Relaxed point defects in ZrHf3O8 (P-4m2)

Each is one defect in a periodic cell, named by the atoms that it adds and removes. Nearby atoms may have rearranged, and its site needn't be the most stable one. Unless it was free, the lattice is the bulk crystal's, which may come from another functional.

One O vacancy (Hf24O63Zr8), relaxed in r2SCAN:
95
Lattice="-7.9951 -7.9951 0 7.9951 -7.9951 0 0 23.9854 10.5848" pbc="T T T"
Zr 0 -8.003 0.004
Zr 0 -3.99 0.004
O -3.998 -9.994 0.525
O 0 -10.011 0.53
O 3.998 -9.994 0.525
O -3.972 -5.996 0.529
O 0 -5.996 0.53
O 3.972 -5.996 0.529
O 0 -1.981 0.53
O 0 0.041 2.119
O 0 3.957 2.119
O 0 -8.005 2.162
O -3.999 -3.997 2.156
O 0 -3.987 2.162
O 3.999 -3.997 2.156
O -3.997 -0.001 2.156
O 3.997 -0.001 2.156
Hf 0 -1.979 2.64
Hf 0 5.977 2.64
Hf 0 -5.996 2.655
Hf -3.998 -1.999 2.657
Hf 3.998 -1.999 2.657
Hf -3.993 1.999 2.659
Hf 0 1.999 2.665
Hf 3.993 1.999 2.659
O -2 -5.996 3.152
O 2 -5.996 3.152
O -6 -2.014 3.152
O -1.995 -1.984 3.152
O 1.995 -1.984 3.152
O 6 -2.014 3.152
O -1.996 1.999 3.172
O 1.996 1.999 3.172
O 0 -1.983 4.778
O -3.999 1.999 4.786
O 0 1.999 4.815
O 3.999 1.999 4.786
O -3.998 5.996 4.785
O 0 5.981 4.778
O 3.998 5.996 4.785
O 0 9.994 4.783
Hf -1.995 -1.997 5.287
Hf 1.995 -1.997 5.287
Hf -5.995 1.999 5.282
Hf -1.999 1.999 5.298
Hf 1.999 1.999 5.298
Hf 5.995 1.999 5.282
Hf -1.995 5.995 5.287
Hf 1.995 5.995 5.287
O -2.005 -0.001 5.798
O 2.005 -0.001 5.798
O -6.004 3.999 5.785
O -2.005 3.998 5.798
O 2.005 3.998 5.798
O 6.004 3.999 5.785
O -1.991 7.994 5.785
O 1.991 7.994 5.785
O -1.981 6.002 7.42
O 1.981 6.002 7.42
O -5.988 9.994 7.431
O -2.038 9.994 7.406
O 2.038 9.994 7.406
O 5.988 9.994 7.431
O -1.981 13.986 7.42
O 1.981 13.986 7.42
Hf -1.998 4.001 7.925
Hf 1.998 4.001 7.925
Hf -5.998 7.992 7.925
Hf -2 8.002 7.915
Hf 2 8.002 7.915
Hf 5.998 7.992 7.925
Hf -2 11.986 7.915
Hf 2 11.986 7.915
O 0 3.997 8.429
O -3.997 7.976 8.426
O 3.997 7.976 8.426
O 0 8.056 8.413
O 0 11.932 8.413
O -3.997 12.012 8.426
O 3.997 12.012 8.426
O 0 15.991 8.429
O -1.992 11.946 10.05
O 1.992 11.946 10.05
O -6.003 16.036 10.05
O -1.998 15.984 10.056
O 1.998 15.984 10.056
O 6.003 16.036 10.05
O -1.998 19.994 10.056
O 1.998 19.994 10.056
Zr 0 8.026 10.569
Zr 0 11.962 10.569
Zr -3.998 15.993 10.583
Zr 3.998 15.993 10.583
Zr -3.998 19.985 10.583
Zr 3.998 19.985 10.583
